Relaxed structures from a DFT study of interstitial H in GaAs (F-43m)

They can include metastable forms, forms that only their symmetry keeps from distorting, and reference structures, such as a clean host or a free molecule. Many lattices were held, and may come from another functional. Learned potentials proposed many of the starting structures, and made any amorphous part.

A supercell with the defect (32 As, 32 Ga and 1 H atoms, charge +1), relaxed in r2SCAN:
65
Lattice="0 0 -11.3358 11.3362 0 0 0 -11.3362 0" pbc="T T T"
Ga 2.844 -8.51 -11.326
Ga 0.009 -5.657 -11.325
Ga 2.839 -2.834 -11.331
Ga 8.498 -2.817 -11.321
Ga 0.009 -0.006 -11.326
As 1.416 -9.916 -9.916
As 7.081 -9.927 -9.93
As 4.24 -7.073 -9.93
As 9.916 -7.087 -9.938
As 7.084 -4.251 -9.921
As 1.425 -4.248 -9.91
As 4.25 -1.416 -9.92
As 9.931 -1.428 -9.919
Ga 5.628 -8.52 -8.542
Ga 11.331 -8.481 -8.524
Ga 2.832 -5.668 -8.499
Ga 8.52 -5.662 -8.529
Ga 0.004 -2.837 -8.498
Ga 5.659 -2.841 -8.511
Ga 2.825 -0.005 -8.508
Ga 8.49 -0.035 -8.538
As 9.946 -9.971 -7.129
As 4.24 -9.928 -7.089
As 1.414 -7.089 -7.087
As 7.029 -7.047 -7.141
As 4.249 -4.251 -7.086
As 9.91 -4.25 -7.087
As 1.416 -1.417 -7.084
As 7.074 -1.425 -7.096
Ga 8.187 -8.802 -5.983
Ga 2.827 -8.507 -5.676
Ga 5.641 -5.662 -5.65
Ga 0.075 -5.585 -5.701
Ga 2.849 -2.817 -5.672
Ga 8.491 -2.831 -5.679
Ga 5.633 -0.035 -5.68
Ga 0.001 -0.024 -5.645
H 9.24 -7.707 -4.929
As 1.429 -9.935 -4.253
As 4.232 -7.087 -4.255
As 7.083 -4.249 -4.26
As 9.919 -1.441 -4.251
As 7.042 -9.971 -4.224
As 1.454 -4.216 -4.236
As 4.251 -1.428 -4.239
As 10.15 -6.874 -4.019
Ga 0.077 -8.564 -2.757
Ga 5.647 -8.481 -2.838
Ga 2.846 -5.658 -2.825
Ga 8.469 -5.585 -2.758
Ga 0.013 -2.82 -2.821
Ga 5.672 -2.837 -2.83
Ga 2.844 -0.006 -2.825
Ga 8.525 -0.025 -2.833
As 4.254 -9.916 -1.418
As 9.918 -9.935 -1.405
As 1.444 -7.074 -1.39
As 7.083 -7.088 -1.419
As 4.26 -4.248 -1.41
As 9.934 -4.215 -1.381
As 1.428 -1.412 -1.406
As 7.086 -1.417 -1.418
Ga 8.495 -8.507 -0.007
Ga 5.67 -5.667 -0.002
Ga 5.662 -0.005 -0.009

A supercell with the defect (32 As, 32 Ga and 1 H atoms, charge +1), relaxed in HSE06:
65
Lattice="0 0 -11.3358 11.3362 0 0 0 -11.3362 0" pbc="T T T"
Ga 2.843 -8.509 -11.327
Ga 0.01 -5.659 -11.324
Ga 2.839 -2.833 -11.331
Ga 8.498 -2.819 -11.323
Ga 0.008 -0.004 -11.328
As 1.417 -9.917 -9.916
As 7.082 -9.926 -9.928
As 4.239 -7.074 -9.931
As 9.918 -7.087 -9.937
As 7.084 -4.251 -9.92
As 1.424 -4.247 -9.911
As 4.251 -1.417 -9.919
As 9.931 -1.428 -9.923
Ga -0.001 -8.482 -8.522
Ga 5.627 -8.518 -8.544
Ga 2.834 -5.667 -8.5
Ga 8.521 -5.664 -8.53
Ga 0.004 -2.836 -8.499
Ga 5.662 -2.84 -8.508
Ga 2.828 -0.005 -8.506
Ga 8.493 -0.038 -8.54
As 9.948 -9.973 -7.132
As 4.242 -9.926 -7.089
As 1.416 -7.089 -7.086
As 7.027 -7.048 -7.144
As 4.25 -4.251 -7.086
As 9.911 -4.249 -7.088
As 1.416 -1.417 -7.085
As 7.078 -1.424 -7.094
Ga 8.176 -8.818 -5.993
Ga 2.83 -8.507 -5.674
Ga 0.077 -5.585 -5.702
Ga 2.847 -2.82 -5.673
Ga 8.494 -2.834 -5.676
Ga 5.631 -0.038 -5.678
Ga 5.641 -5.664 -5.649
Ga 0.002 -0.026 -5.645
H 9.229 -7.687 -4.933
As 1.427 -9.933 -4.254
As 4.233 -7.087 -4.253
As 7.082 -4.249 -4.259
As 9.92 -1.441 -4.251
As 7.038 -9.975 -4.222
As 1.453 -4.216 -4.235
As 4.247 -1.428 -4.24
As 10.147 -6.871 -4.022
Ga 0.075 -8.563 -2.758
Ga 5.648 -8.482 -2.835
Ga 2.846 -5.659 -2.824
Ga 8.468 -5.584 -2.755
Ga 0.014 -2.821 -2.82
Ga 5.671 -2.836 -2.83
Ga 2.842 -0.003 -2.826
Ga 8.526 -0.027 -2.832
As 4.255 -9.917 -1.417
As 9.916 -9.933 -1.406
As 1.443 -7.073 -1.392
As 7.084 -7.089 -1.417
As 4.259 -4.247 -1.41
As 9.935 -4.215 -1.38
As 1.428 -1.41 -1.407
As 7.086 -1.417 -1.418
Ga 8.496 -8.507 -0.004
Ga 5.67 -5.667 0
Ga 5.664 -0.005 -0.006

A supercell with the defect (32 As, 32 Ga and 1 H atoms, charge +1), relaxed in PBEsol:
65
Lattice="0 0 -11.3358 11.3362 0 0 0 -11.3362 0" pbc="T T T"
Ga 2.84 -8.509 -11.33
Ga 0.009 -5.66 -11.325
Ga 2.84 -2.835 -11.33
Ga 8.498 -2.817 -11.32
Ga 0.01 -0.006 -11.325
As 1.417 -9.916 -9.915
As 7.082 -9.928 -9.929
As 4.237 -7.071 -9.933
As 9.917 -7.088 -9.937
As 1.425 -4.249 -9.91
As 7.084 -4.25 -9.92
As 4.251 -1.417 -9.919
As 9.932 -1.427 -9.919
Ga 5.625 -8.522 -8.544
Ga 11.334 -8.483 -8.521
Ga 2.833 -5.668 -8.498
Ga 8.52 -5.664 -8.531
Ga 0.003 -2.839 -8.498
Ga 5.661 -2.84 -8.509
Ga 2.828 -0.006 -8.506
Ga 8.493 -0.035 -8.536
As 9.951 -9.975 -7.129
As 4.241 -9.928 -7.087
As 1.416 -7.089 -7.086
As 7.023 -7.046 -7.147
As 9.91 -4.251 -7.087
As 4.249 -4.25 -7.086
As 1.417 -1.419 -7.085
As 7.076 -1.423 -7.094
Ga 8.184 -8.808 -5.986
Ga 2.83 -8.507 -5.674
Ga 0.079 -5.583 -5.699
Ga 2.85 -2.817 -5.672
Ga 8.492 -2.833 -5.678
Ga 5.635 -0.035 -5.677
Ga 5.64 -5.664 -5.65
Ga 0.003 -0.029 -5.644
H 9.205 -7.655 -4.966
As 1.432 -9.938 -4.255
As 4.233 -7.088 -4.253
As 7.082 -4.251 -4.261
As 9.92 -1.444 -4.251
As 7.041 -9.975 -4.219
As 1.457 -4.213 -4.235
As 4.251 -1.427 -4.238
As 10.156 -6.868 -4.014
Ga 0.071 -8.574 -2.763
Ga 5.649 -8.483 -2.836
Ga 2.846 -5.66 -2.825
Ga 8.471 -5.583 -2.755
Ga 0.015 -2.822 -2.819
Ga 5.672 -2.839 -2.83
Ga 2.844 -0.006 -2.824
Ga 8.526 -0.029 -2.831
As 4.255 -9.916 -1.417
As 9.915 -9.939 -1.402
As 1.437 -7.074 -1.397
As 7.085 -7.089 -1.418
As 4.26 -4.249 -1.409
As 9.935 -4.213 -1.377
As 1.429 -1.413 -1.405
As 7.085 -1.419 -1.417
Ga 8.496 -8.507 -0.004
Ga 5.672 -5.668 -0.001
Ga 5.664 -0.005 -0.006

A supercell with the defect (32 As, 32 Ga and 1 H atoms, charge +1), relaxed in RPBE:
65
Lattice="0 0 -11.3358 11.3362 0 0 0 -11.3362 0" pbc="T T T"
Ga 2.838 -8.51 -11.331
Ga 0.01 -5.661 -11.326
Ga 2.84 -2.834 -11.33
Ga 8.496 -2.817 -11.321
Ga 0.011 -0.006 -11.324
As 1.418 -9.917 -9.913
As 7.084 -9.925 -9.924
As 4.235 -7.071 -9.934
As 9.917 -7.09 -9.94
As 7.084 -4.25 -9.919
As 1.426 -4.249 -9.911
As 4.251 -1.416 -9.918
As 9.933 -1.429 -9.92
Ga 5.628 -8.513 -8.544
Ga 11.334 -8.48 -8.522
Ga 2.833 -5.667 -8.498
Ga 8.523 -5.664 -8.532
Ga 0.005 -2.839 -8.498
Ga 5.662 -2.839 -8.508
Ga 2.832 -0.002 -8.503
Ga 8.497 -0.033 -8.535
As 9.957 -9.974 -7.126
As 4.248 -9.923 -7.085
As 1.415 -7.089 -7.086
As 7.026 -7.04 -7.144
As 4.25 -4.25 -7.086
As 9.909 -4.249 -7.089
As 1.418 -1.418 -7.085
As 7.076 -1.419 -7.094
Ga 8.181 -8.811 -5.987
Ga 2.828 -8.508 -5.676
Ga 0.075 -5.584 -5.703
Ga 2.849 -2.818 -5.673
Ga 8.49 -2.831 -5.681
Ga 5.635 -0.034 -5.673
Ga 5.638 -5.665 -5.648
Ga 0.003 -0.031 -5.641
H 9.2 -7.653 -4.97
As 1.433 -9.94 -4.257
As 4.23 -7.09 -4.253
As 7.083 -4.251 -4.263
As 9.92 -1.446 -4.25
As 7.043 -9.975 -4.212
As 1.456 -4.215 -4.235
As 4.25 -1.429 -4.237
As 10.147 -6.874 -4.023
Ga 0.067 -8.578 -2.767
Ga 5.648 -8.481 -2.836
Ga 2.844 -5.66 -2.824
Ga 8.467 -5.584 -2.758
Ga 0.015 -2.824 -2.819
Ga 5.673 -2.84 -2.831
Ga 2.846 -0.006 -2.823
Ga 8.529 -0.032 -2.83
As 4.256 -9.917 -1.416
As 9.914 -9.94 -1.401
As 1.434 -7.077 -1.399
As 7.084 -7.089 -1.419
As 4.26 -4.249 -1.409
As 9.935 -4.215 -1.378
As 1.429 -1.413 -1.405
As 7.085 -1.418 -1.417
Ga 8.494 -8.508 -0.006
Ga 5.672 -5.667 -0.001
Ga 5.666 -0.003 -0.003
